Relaxed structures from a DFT study of a Ge dangling bond (backed by three Ge) near the interface of SiO2 on Ge(001)

They can include metastable forms and reference structures, such as a clean host or a free molecule. Learned potentials proposed many of the starting structures, and made any amorphous part.

A reaction's end (Ge96H5O71Si30, charge +1), relaxed in r2SCAN:
202
Lattice="11.3532 0 0 0 11.3532 0 -0.0758 -0.4005 28.642" pbc="T T T"
O 11.326 5.685 0.368
O 5.638 11.204 0.362
Ge 9.823 10.104 0.66
Ge 6.93 6.859 0.808
Ge 10.266 4.369 0.905
Ge 3.639 3.679 1.04
Ge 4.5 10.034 1.036
Ge 6.688 1.101 1.052
Ge 1.993 1.835 1.092
Ge 1.131 6.78 1.142
Ge 8.426 5.461 2.167
Ge 11.172 8.566 2.16
Ge 0.052 2.726 2.302
Ge 5.645 8.33 2.314
Ge 8.432 11.268 2.284
Ge 5.454 2.718 2.361
Ge 2.704 5.454 2.424
Ge 2.85 11.283 2.362
Ge 9.815 7.014 3.588
Ge 1.329 9.831 3.647
Ge 9.893 1.32 3.665
Ge 7.017 4.103 3.661
Ge 4.184 6.929 3.708
Ge 7.087 9.766 3.72
Ge 4.216 1.26 3.875
Ge 1.32 4.105 3.881
Ge 8.45 2.71 5.094
Ge 5.63 5.532 5.115
Ge 11.219 5.608 5.111
Ge 2.742 8.383 5.077
Ge 8.472 8.354 5.135
Ge 11.293 11.237 5.102
Ge 2.77 2.682 5.239
Ge 5.662 11.172 5.176
Ge 9.831 4.162 6.527
Ge 1.332 6.98 6.536
Ge 7.028 6.954 6.543
Ge 4.169 9.773 6.533
Ge 9.89 9.795 6.533
Ge 1.327 1.268 6.586
Ge 7.069 1.277 6.554
Ge 4.218 4.128 6.572
Ge 11.266 2.736 7.936
Ge 2.768 5.55 7.949
Ge 5.595 8.361 7.939
Ge 5.632 2.693 7.973
Ge 8.43 5.546 7.976
Ge 11.292 8.392 7.981
Ge 2.76 11.198 7.965
Ge 8.472 11.205 7.957
Ge 9.875 1.304 9.348
Ge 4.192 1.262 9.373
Ge 1.353 4.12 9.374
Ge 7.036 4.12 9.399
Ge 4.191 6.958 9.37
Ge 9.86 6.959 9.396
Ge 1.351 9.807 9.407
Ge 7.014 9.785 9.351
Ge 11.279 -0.085 10.783
Ge 2.77 2.678 10.79
Ge 8.459 2.68 10.783
Ge 5.6 5.537 10.792
Ge 11.295 5.533 10.801
Ge 2.796 8.387 10.784
Ge 8.419 8.39 10.794
Ge 5.606 11.191 10.787
Ge 7.041 1.248 12.185
Ge 4.207 4.087 12.196
Ge 9.888 4.068 12.204
Ge 1.381 6.98 12.178
Ge 6.994 6.972 12.224
Ge 4.193 9.79 12.241
Ge 9.817 9.877 12.169
Ge 1.351 1.279 12.25
Ge 8.434 5.496 13.545
Ge 11.296 8.49 13.483
Ge 5.647 2.646 13.596
Ge 2.799 5.524 13.575
Ge 2.753 -0.168 13.669
Ge 8.398 -0.131 13.692
Ge 11.279 2.666 13.698
Ge 5.577 8.379 13.7
Ge 9.897 6.995 14.776
Ge 4.19 1.269 15.034
Ge 7.075 4.06 14.998
Ge 1.34 4.184 15.037
Ge 4.15 6.933 15.096
Ge 1.334 9.763 15.1
Ge 9.836 1.251 15.154
Ge 6.977 9.788 15.155
Ge 0.358 6.155 16.13
Ge 3.048 3.002 16.291
Ge 5.487 5.294 16.345
Ge 2.214 7.824 16.306
Ge 8.7 8.453 16.275
Ge 8.79 3.048 16.417
Ge 5.539 -0.101 16.536
Ge 11.003 10.893 16.501
H 9.881 4.111 16.561
O 4.2 4.208 16.907
O 9.985 9.498 16.874
O 6.633 0.998 17.397
O 10.862 6.074 17.743
O 2.433 2.338 17.837
O 6.432 5.686 17.814
O 8.285 7.615 17.772
H 2.469 8.109 17.811
O 4.585 10.45 17.836
O 8.388 2.728 18.129
O 5.727 8.122 18.123
O -0.048 -0.028 18.215
Si 6.936 7.084 18.462
Si 7.054 1.961 18.627
O 1.257 4.505 18.77
Si 5.178 9.406 18.928
O 5.892 3.012 18.989
Si 2.243 3.262 19.136
Si 0.092 5.524 19.11
H 1.581 7.249 19.118
O 8.933 10.609 19.323
Si 10.529 10.772 19.52
O 3.574 3.971 19.671
O 0.911 6.958 19.777
O 6.39 10.037 19.762
O 11.025 9.266 19.939
O 7.296 1.138 19.994
O 4.064 8.874 19.968
Si 5.086 3.758 20.147
O 7.257 7.033 20.072
O 10.405 5.067 20.202
Si 7.629 10.933 20.222
O 1.628 2.419 20.365
O 5.597 5.228 20.503
O 10.844 0.396 20.765
Si 0.514 8.3 20.851
O 9.607 2.685 21.167
Si 6.878 5.904 21.182
O 8.071 4.821 21.301
O 1.898 8.959 21.294
Si 9.576 4.285 21.372
Si 3.441 8.43 21.379
O 3.32 6.807 21.475
O 5.121 2.959 21.556
O 1.687 4.575 21.844
O 7.898 10.646 21.781
Si 10.451 1.487 21.887
Si 1.633 2.922 21.912
O 11.165 7.565 22.083
Si 2.697 5.695 22.497
O 0.374 2.19 22.579
O 4.215 9.094 22.617
O 6.483 6.411 22.676
O 2.897 2.458 22.782
O 10.315 4.614 22.769
Si 4.284 3.277 22.908
O 9.665 0.726 23.075
O 3.922 4.851 23.128
Si 8.191 0.081 23.165
O 7.171 1.312 23.375
O 4.854 0.167 23.562
O 1.821 6.555 23.554
Si 0.417 7.369 23.61
Si 4.362 10.033 23.943
Si 5.807 1.286 24.235
O 5.125 2.744 24.152
Si 9.911 5.158 24.236
O 8.333 5.38 24.158
Si 7.055 6.341 24.208
O 0.65 8.846 24.195
O 7.988 10.385 24.37
O 10.701 6.55 24.475
O 7.535 7.827 24.581
O 2.907 10.19 24.606
O 5.503 9.421 24.919
Si 7.105 9.273 25.149
Si 1.627 9.506 25.304
O 10.224 4.141 25.447
O 6.124 5.733 25.405
O 6.103 1 25.802
O 8.299 2.437 26.066
O 2.188 8.311 26.238
O 0.779 10.571 26.183
Si 9.195 3.676 26.618
H 9.648 7.95 26.638
O 7.516 9.326 26.718
Si 6.88 2.048 26.769
O 6.006 3.43 26.845
Si 6.525 4.972 26.809
O 8.158 4.905 26.948
Si 8.649 8.516 27.572
Si 2.428 8.344 27.835
Si 0.79 10.851 27.791
O 9.931 3.214 27.967
O 1.659 0.833 28.061
O 5.918 5.733 28.109
O 7.213 1.456 28.215
H 3.914 3.63 28.246
O 3.931 8.804 28.184
O 2.059 6.9 28.418
O 10.723 -0.333 28.539
O 8.033 7.391 28.529
O 1.44 9.497 28.459

A reaction's end (Ge96H5O71Si30, charge +1), relaxed in r2SCAN:
202
Lattice="11.3532 0 0 0 11.3532 0 -0.0758 -0.4005 28.642" pbc="T T T"
O 11.331 5.695 0.371
O 5.641 11.212 0.368
Ge 9.825 10.112 0.644
Ge 6.933 6.861 0.803
Ge 10.27 4.373 0.888
Ge 6.697 1.109 1.044
Ge 3.643 3.693 1.042
Ge 4.505 10.041 1.04
Ge 2.001 1.847 1.097
Ge 1.133 6.79 1.146
Ge 8.43 5.464 2.158
Ge 11.169 8.576 2.154
Ge 0.053 2.735 2.296
Ge 5.648 8.332 2.311
Ge 8.434 11.269 2.277
Ge 5.46 2.727 2.354
Ge 2.703 5.464 2.429
Ge 2.855 11.291 2.363
Ge 9.816 7.02 3.581
Ge 1.329 9.84 3.64
Ge 9.894 1.325 3.657
Ge 7.021 4.111 3.655
Ge 4.185 6.939 3.708
Ge 7.089 9.771 3.716
Ge 4.222 1.27 3.872
Ge 1.317 4.111 3.88
Ge 8.451 2.716 5.088
Ge 5.633 5.539 5.109
Ge 11.217 5.617 5.109
Ge 2.742 8.396 5.074
Ge 8.473 8.359 5.13
Ge 11.295 11.245 5.096
Ge 2.772 2.69 5.235
Ge 5.665 11.179 5.172
Ge 7.07 1.286 6.549
Ge 9.829 4.169 6.525
Ge 1.333 6.99 6.53
Ge 7.028 6.962 6.538
Ge 4.168 9.788 6.532
Ge 9.892 9.803 6.525
Ge 1.327 1.277 6.582
Ge 4.219 4.137 6.566
Ge 11.264 2.742 7.932
Ge 2.768 5.56 7.94
Ge 5.592 8.37 7.933
Ge 8.475 11.213 7.949
Ge 5.632 2.704 7.967
Ge 8.427 5.555 7.974
Ge 11.294 8.402 7.974
Ge 2.761 11.214 7.967
Ge 9.872 1.309 9.346
Ge 7.015 9.794 9.338
Ge 4.194 1.283 9.377
Ge 1.353 4.131 9.363
Ge 7.034 4.127 9.399
Ge 4.188 6.966 9.365
Ge 9.863 6.968 9.387
Ge 1.35 9.817 9.403
Ge 5.614 -0.151 10.777
Ge 11.278 -0.078 10.781
Ge 2.768 2.706 10.793
Ge 8.457 2.687 10.782
Ge 5.595 5.548 10.792
Ge 11.291 5.534 10.792
Ge 2.794 8.396 10.778
Ge 8.421 8.401 10.779
Ge 1.346 1.3 12.238
Ge 7.035 1.261 12.187
Ge 4.205 4.113 12.216
Ge 9.887 4.074 12.203
Ge 1.367 6.992 12.166
Ge 7.004 6.978 12.207
Ge 4.195 9.804 12.224
Ge 9.804 9.892 12.164
Ge 8.425 5.495 13.539
Ge 11.262 8.474 13.47
Ge 2.762 -0.14 13.639
Ge 5.632 2.642 13.606
Ge 2.771 5.561 13.606
Ge 8.402 -0.108 13.697
Ge 11.28 2.675 13.702
Ge 5.61 8.413 13.672
Ge 9.868 6.989 14.792
Ge 7.092 4.032 14.988
Ge 1.311 9.809 15.039
Ge 4.181 1.262 15.051
Ge 1.345 4.168 15.065
Ge 4.261 6.937 15.098
Ge 9.848 1.26 15.166
Ge 6.988 9.809 15.152
Ge 2.163 7.75 16.033
Ge 0.257 6.061 16.184
Ge 3.052 2.991 16.328
Ge 8.687 8.463 16.286
Ge 8.791 3.041 16.445
Ge 5.531 5.252 16.363
Ge 5.523 -0.126 16.544
Ge 11.002 10.899 16.523
H 9.871 4.113 16.599
O 10.002 9.487 16.844
O 4.197 4.226 16.901
O 6.6 0.998 17.38
O 6.508 5.656 17.792
O 10.845 6.085 17.781
O 8.258 7.669 17.79
O 4.582 10.383 17.822
O 2.441 2.334 17.86
H 2.374 8.766 17.965
O 8.352 2.71 18.134
O -0.004 -0.043 18.216
O 5.672 8.035 18.155
H 2.111 8.091 18.213
Si 6.94 7.064 18.483
Si 7.014 1.945 18.631
O 1.228 4.498 18.732
Si 5.19 9.363 18.941
O 5.852 2.993 18.985
Si 2.209 3.287 19.147
Si 0.137 5.593 19.187
O 8.982 10.652 19.314
Si 10.584 10.747 19.543
O 3.554 3.986 19.666
O 6.469 9.983 19.67
O 0.84 6.888 19.868
O 11.056 9.246 19.91
O 7.251 1.105 19.982
O 4.089 8.915 20.014
Si 5.059 3.76 20.148
O 10.376 4.937 20.13
O 7.286 7.005 20.079
Si 7.658 10.914 20.198
O 1.618 2.423 20.374
O 5.605 5.225 20.465
O 10.898 0.384 20.776
Si 0.509 8.188 20.791
O 9.574 2.626 21.204
Si 6.886 5.868 21.179
Si 9.573 4.239 21.344
O 8.059 4.77 21.298
O 1.872 8.896 21.301
Si 3.412 8.411 21.389
O 3.376 6.785 21.487
O 5.101 2.978 21.562
O 7.887 10.624 21.76
Si 10.462 1.453 21.903
Si 1.625 2.918 21.925
O 1.685 4.566 21.854
O 11.085 7.653 22.108
Si 2.686 5.704 22.492
O 0.369 2.183 22.597
O 4.182 9.083 22.637
O 10.309 4.607 22.74
O 6.478 6.375 22.669
O 2.891 2.445 22.793
Si 4.268 3.281 22.922
O 9.677 0.664 23.075
Si 8.19 0.05 23.151
O 3.893 4.847 23.161
O 7.18 1.29 23.365
O 1.791 6.591 23.509
O 4.855 0.155 23.565
Si 0.38 7.404 23.584
Si 4.344 10.026 23.947
O 5.133 2.735 24.148
Si 5.814 1.276 24.223
Si 9.918 5.155 24.206
O 8.333 5.361 24.157
Si 7.051 6.314 24.198
O 0.625 8.855 24.235
O 7.968 10.356 24.355
O 10.696 6.547 24.465
O 7.511 7.804 24.578
O 2.898 10.206 24.63
O 5.484 9.411 24.93
Si 7.085 9.251 25.138
Si 1.619 9.512 25.314
O 10.231 4.14 25.427
O 6.122 5.705 25.399
O 6.115 0.998 25.795
O 8.307 2.441 26.061
O 0.777 10.577 26.206
O 2.189 8.322 26.254
Si 9.207 3.683 26.598
H 9.645 7.924 26.636
O 7.509 9.307 26.709
Si 6.892 2.043 26.761
Si 6.533 4.963 26.804
O 6.016 3.422 26.866
O 8.165 4.906 26.949
Si 8.648 8.509 27.558
Si 2.435 8.355 27.844
Si 0.801 10.86 27.806
O 9.945 3.223 27.952
O 1.67 0.844 28.071
O 5.929 5.741 28.101
O 7.235 1.443 28.207
H 3.915 3.65 28.249
O 3.942 8.81 28.193
O 2.075 6.912 28.438
O 1.454 9.509 28.482
O 10.741 -0.315 28.57
O 8.045 7.415 28.563

A reaction's end (Ge96H5O71Si30, charge +1), relaxed in r2SCAN:
202
Lattice="11.3532 0 0 0 11.3532 0 -0.0758 -0.4005 28.642" pbc="T T T"
O 11.336 5.693 0.366
O 5.647 11.215 0.363
Ge 9.827 10.111 0.649
Ge 6.94 6.853 0.804
Ge 10.272 4.372 0.881
Ge 3.645 3.687 1.042
Ge 4.509 10.042 1.03
Ge 6.696 1.11 1.056
Ge 2.003 1.84 1.092
Ge 1.136 6.784 1.152
Ge 8.43 5.452 2.161
Ge 11.171 8.572 2.156
Ge 0.055 2.732 2.288
Ge 5.651 8.331 2.303
Ge 8.437 11.268 2.28
Ge 5.457 2.723 2.364
Ge 2.706 5.456 2.43
Ge 2.858 11.286 2.361
Ge 9.816 7.015 3.579
Ge 1.333 9.835 3.641
Ge 9.899 1.324 3.656
Ge 7.022 4.104 3.661
Ge 4.19 6.935 3.702
Ge 7.09 9.767 3.714
Ge 4.22 1.263 3.875
Ge 1.319 4.104 3.878
Ge 8.456 2.711 5.089
Ge 5.636 5.539 5.109
Ge 11.22 5.612 5.105
Ge 2.746 8.389 5.07
Ge 8.475 8.356 5.128
Ge 11.298 11.243 5.095
Ge 2.772 2.685 5.236
Ge 5.668 11.175 5.171
Ge 7.074 1.281 6.549
Ge 9.834 4.167 6.522
Ge 1.336 6.985 6.529
Ge 7.032 6.961 6.538
Ge 4.171 9.779 6.527
Ge 9.893 9.801 6.523
Ge 1.329 1.274 6.583
Ge 4.222 4.135 6.564
Ge 11.27 2.744 7.931
Ge 2.772 5.557 7.941
Ge 5.599 8.371 7.932
Ge 5.636 2.7 7.964
Ge 8.434 5.553 7.969
Ge 11.295 8.399 7.971
Ge 2.763 11.204 7.96
Ge 8.478 11.212 7.952
Ge 9.881 1.312 9.343
Ge 7.017 9.796 9.343
Ge 4.194 1.272 9.364
Ge 1.356 4.131 9.368
Ge 7.041 4.126 9.391
Ge 4.194 6.967 9.361
Ge 9.862 6.968 9.387
Ge 1.351 9.814 9.401
Ge 5.608 -0.15 10.778
Ge 11.285 -0.074 10.781
Ge 2.773 2.687 10.782
Ge 8.469 2.692 10.776
Ge 5.607 5.548 10.781
Ge 11.297 5.545 10.793
Ge 2.793 8.39 10.773
Ge 8.423 8.403 10.784
Ge 1.355 1.295 12.249
Ge 7.046 1.261 12.174
Ge 4.203 4.107 12.181
Ge 9.896 4.081 12.201
Ge 1.38 6.99 12.175
Ge 7.005 6.98 12.212
Ge 4.188 9.801 12.222
Ge 9.824 9.882 12.164
Ge 8.45 5.517 13.541
Ge 11.301 8.502 13.486
Ge 5.671 2.69 13.572
Ge 2.788 5.526 13.571
Ge 2.742 -0.175 13.662
Ge 8.414 -0.106 13.681
Ge 11.29 2.685 13.702
Ge 5.552 8.368 13.671
Ge 9.94 6.982 14.784
Ge 4.166 1.326 14.983
Ge 7.078 4.101 15
Ge 1.331 4.214 15.059
Ge 4.114 6.953 15.081
Ge 7.01 9.735 15.104
Ge 1.329 9.767 15.115
Ge 9.844 1.274 15.158
Ge 0.376 6.173 16.2
Ge 3.042 3.025 16.303
Ge 5.462 5.329 16.325
Ge 2.221 7.851 16.343
Ge 8.729 8.431 16.265
Ge 5.646 -0.018 16.386
Ge 8.797 3.083 16.407
Ge 10.996 10.916 16.521
H 9.881 4.145 16.572
O 4.23 4.195 16.906
O 9.946 9.54 16.864
O 6.637 0.932 17.464
O 6.359 5.758 17.807
O 10.868 6.037 17.759
O 8.289 7.604 17.756
H 2.528 8.168 17.807
O 2.505 2.294 17.851
O 4.497 10.459 17.907
O 8.373 2.739 18.105
O 5.777 8.254 18.089
O 11.261 -0.012 18.235
H 3.791 11.054 18.203
Si 6.927 7.126 18.449
Si 7.076 1.961 18.654
O 1.3 4.496 18.703
O 5.878 2.965 19.009
Si 5.18 9.379 19.049
Si 2.236 3.258 19.13
Si 0.174 5.566 19.157
O 8.908 10.526 19.355
Si 10.516 10.718 19.544
O 3.577 3.913 19.712
O 6.319 10.148 19.825
O 0.832 6.86 19.881
O 11.069 9.243 19.9
O 7.371 1.154 20.013
O 4.051 8.829 20.011
O 10.439 4.859 20.098
O 7.189 7.094 20.063
Si 5.092 3.738 20.174
O 1.591 2.387 20.327
Si 7.649 10.943 20.268
O 5.621 5.213 20.463
O 10.774 0.372 20.781
Si 0.495 8.165 20.78
O 8.109 4.88 21.239
Si 6.879 5.914 21.157
O 9.521 2.647 21.254
Si 9.591 4.263 21.33
O 1.857 8.868 21.32
Si 3.382 8.359 21.419
O 3.362 6.741 21.511
O 5.16 2.977 21.6
O 1.67 4.523 21.831
O 7.882 10.644 21.823
Si 10.412 1.458 21.918
Si 1.615 2.878 21.88
O 11.056 7.653 22.101
Si 2.65 5.657 22.499
O 0.361 2.156 22.566
O 4.183 9.06 22.629
O 2.898 2.392 22.714
O 10.325 4.638 22.725
O 6.468 6.396 22.654
Si 4.255 3.246 22.923
O 9.662 0.691 23.13
Si 8.181 0.068 23.217
O 3.852 4.802 23.177
O 7.16 1.3 23.419
O 1.741 6.547 23.499
O 4.863 0.117 23.584
Si 0.347 7.393 23.577
Si 4.346 9.988 23.956
O 8.313 5.336 24.122
O 5.068 2.695 24.18
Si 9.901 5.154 24.194
Si 7.05 6.315 24.181
O 0.623 8.838 24.228
Si 5.786 1.256 24.264
O 7.96 10.365 24.413
O 10.654 6.558 24.469
O 7.539 7.798 24.561
O 2.899 10.169 24.628
O 5.485 9.362 24.93
Si 7.087 9.225 25.157
Si 1.612 9.488 25.316
O 10.216 4.128 25.404
O 6.118 5.717 25.384
O 6.089 0.99 25.836
O 8.294 2.433 26.065
O 0.779 10.563 26.201
O 2.175 8.297 26.257
Si 9.199 3.679 26.586
H 9.658 7.928 26.64
O 7.489 9.252 26.732
Si 6.88 2.05 26.778
Si 6.531 4.975 26.791
O 6.01 3.435 26.857
O 8.164 4.911 26.924
Si 8.658 8.489 27.575
Si 2.436 8.347 27.846
Si 0.801 10.851 27.802
O 9.946 3.231 27.938
O 1.673 0.833 28.066
O 5.936 5.76 28.085
O 7.229 1.472 28.229
O 3.941 8.822 28.177
H 3.926 3.644 28.251
O 2.093 6.907 28.454
O 1.449 9.499 28.479
O 10.739 -0.321 28.561
O 8.09 7.38 28.583

A reaction's end (Ge96H5O71Si30, charge +1), relaxed in r2SCAN:
202
Lattice="11.3532 0 0 0 11.3532 0 -0.0758 -0.4005 28.642" pbc="T T T"
O 11.326 5.687 0.363
O 5.635 11.21 0.372
Ge 9.819 10.117 0.649
Ge 6.937 6.863 0.809
Ge 10.268 4.369 0.897
Ge 3.642 3.692 1.046
Ge 6.686 1.108 1.059
Ge 1.999 1.848 1.102
Ge 1.127 6.789 1.134
Ge 4.503 10.04 1.056
Ge 8.427 5.461 2.166
Ge 11.166 8.575 2.153
Ge 0.053 2.736 2.305
Ge 5.653 8.335 2.32
Ge 8.433 11.276 2.284
Ge 5.454 2.729 2.365
Ge 2.703 5.47 2.422
Ge 2.849 11.293 2.371
Ge 9.812 7.022 3.585
Ge 1.323 9.84 3.645
Ge 9.893 1.33 3.666
Ge 7.017 4.111 3.665
Ge 4.184 6.94 3.71
Ge 7.091 9.776 3.724
Ge 4.216 1.272 3.881
Ge 1.319 4.12 3.881
Ge 8.449 2.719 5.096
Ge 5.629 5.542 5.116
Ge 11.217 5.621 5.111
Ge 2.739 8.395 5.076
Ge 8.472 8.363 5.137
Ge 11.29 11.247 5.103
Ge 2.769 2.696 5.241
Ge 5.663 11.182 5.178
Ge 9.829 4.174 6.528
Ge 1.33 6.993 6.537
Ge 7.025 6.967 6.543
Ge 4.165 9.786 6.532
Ge 9.887 9.807 6.534
Ge 1.324 1.282 6.585
Ge 7.067 1.288 6.556
Ge 4.216 4.141 6.574
Ge 11.263 2.749 7.937
Ge 5.588 8.373 7.939
Ge 5.63 2.706 7.973
Ge 2.765 5.563 7.95
Ge 8.428 5.562 7.976
Ge 11.289 8.406 7.981
Ge 2.759 11.212 7.964
Ge 8.469 11.218 7.96
Ge 7.008 9.797 9.349
Ge 4.187 1.279 9.374
Ge 9.871 1.319 9.351
Ge 1.35 4.135 9.374
Ge 7.033 4.137 9.396
Ge 4.183 6.973 9.375
Ge 9.858 6.974 9.398
Ge 1.346 9.823 9.405
Ge 5.601 -0.149 10.782
Ge 11.278 -0.069 10.784
Ge 2.765 2.695 10.793
Ge 8.46 2.705 10.781
Ge 5.595 5.549 10.793
Ge 11.294 5.549 10.803
Ge 2.779 8.399 10.785
Ge 8.414 8.405 10.794
Ge 7.039 1.268 12.169
Ge 4.196 4.108 12.201
Ge 9.89 4.09 12.209
Ge 1.37 6.995 12.194
Ge 6.993 6.98 12.222
Ge 4.176 9.808 12.229
Ge 9.819 9.888 12.166
Ge 1.34 1.302 12.255
Ge 11.271 8.493 13.503
Ge 5.641 2.657 13.582
Ge 2.792 5.544 13.594
Ge 8.437 5.514 13.555
Ge 2.731 -0.16 13.664
Ge 8.42 -0.087 13.668
Ge 11.285 2.7 13.713
Ge 5.556 8.386 13.673
Ge 9.894 6.991 14.827
Ge 4.16 1.298 15.015
Ge 7.075 4.059 14.984
Ge 1.328 4.225 15.072
Ge 4.139 6.966 15.108
Ge 1.322 9.763 15.102
Ge 6.985 9.808 15.07
Ge 9.842 1.285 15.167
Ge 0.346 6.179 16.218
Ge 3.048 3.032 16.303
Ge 5.503 5.312 16.319
Ge 2.209 7.851 16.34
Ge 8.662 8.494 16.259
Ge 5.562 -0.087 16.444
Ge 8.775 3.066 16.442
Ge 11.001 10.913 16.504
H 9.847 4.139 16.622
O 4.22 4.231 16.898
O 9.919 9.565 16.858
O 6.621 0.963 17.387
O 6.532 5.67 17.754
O 10.823 6.069 17.784
O 8.121 7.833 17.802
H 2.48 8.181 17.813
O 4.661 10.365 17.766
O 2.475 2.341 17.851
O 8.346 2.707 18.142
O -0.037 -0.046 18.227
O 5.553 7.919 18.432
Si 6.94 7.031 18.522
Si 7.007 1.943 18.616
O 1.195 4.465 18.753
Si 5.243 9.403 18.898
O 5.829 2.984 18.952
Si 2.221 3.285 19.132
Si 0.092 5.557 19.18
O 8.929 10.649 19.345
Si 10.54 10.725 19.527
H 3.087 9.638 19.59
O 3.546 4.028 19.66
O 6.401 9.969 19.813
O 0.786 6.83 19.93
O 10.997 9.205 19.872
O 7.198 1.107 19.986
O 3.866 9.182 19.953
Si 5.056 3.768 20.111
O 10.329 4.894 20.123
O 7.4 6.918 20.089
Si 7.629 10.936 20.245
O 1.674 2.394 20.369
O 5.624 5.225 20.448
O 10.898 0.309 20.798
Si 0.412 8.15 20.778
O 9.591 2.562 21.2
Si 6.921 5.811 21.186
Si 9.567 4.174 21.346
O 8.037 4.661 21.343
O 1.797 8.9 21.27
O 3.401 6.816 21.404
O 5.095 2.974 21.524
Si 3.311 8.417 21.458
O 1.682 4.56 21.832
O 7.882 10.653 21.802
Si 10.485 1.404 21.91
Si 1.644 2.903 21.91
O 11.024 7.68 22.135
Si 2.694 5.704 22.419
O 0.4 2.147 22.578
O 4.176 9.138 22.578
O 10.315 4.553 22.736
O 6.501 6.351 22.662
O 2.904 2.469 22.805
Si 4.286 3.3 22.89
O 9.707 0.648 23.11
O 3.915 4.878 23.087
Si 8.208 0.067 23.194
O 7.206 1.317 23.391
O 1.828 6.66 23.397
O 4.868 0.185 23.547
Si 0.382 7.405 23.578
Si 4.349 10.064 23.936
O 5.157 2.773 24.119
Si 5.825 1.309 24.223
Si 9.948 5.114 24.205
O 8.377 5.391 24.156
Si 7.078 6.317 24.192
O 0.628 8.846 24.243
O 7.967 10.376 24.394
O 10.78 6.477 24.468
O 7.511 7.822 24.545
O 2.887 10.21 24.574
O 5.478 9.411 24.891
Si 7.08 9.251 25.143
Si 1.626 9.52 25.312
O 10.233 4.094 25.423
O 6.147 5.711 25.389
O 6.086 1.016 25.795
O 8.297 2.424 26.068
O 2.23 8.344 26.24
O 0.792 10.592 26.193
Si 9.207 3.66 26.605
H 9.632 7.96 26.622
O 7.469 9.281 26.718
Si 6.877 2.047 26.772
Si 6.545 4.97 26.803
O 6.013 3.434 26.855
O 8.176 4.896 26.937
Si 8.637 8.514 27.568
Si 2.438 8.355 27.842
Si 0.799 10.866 27.801
O 9.941 3.208 27.96
O 1.668 0.848 28.07
O 5.939 5.751 28.092
O 7.21 1.444 28.212
O 3.941 8.797 28.21
H 3.918 3.641 28.251
O 2.046 6.91 28.403
O 10.73 -0.32 28.544
O 1.451 9.51 28.463
O 8.064 7.39 28.553
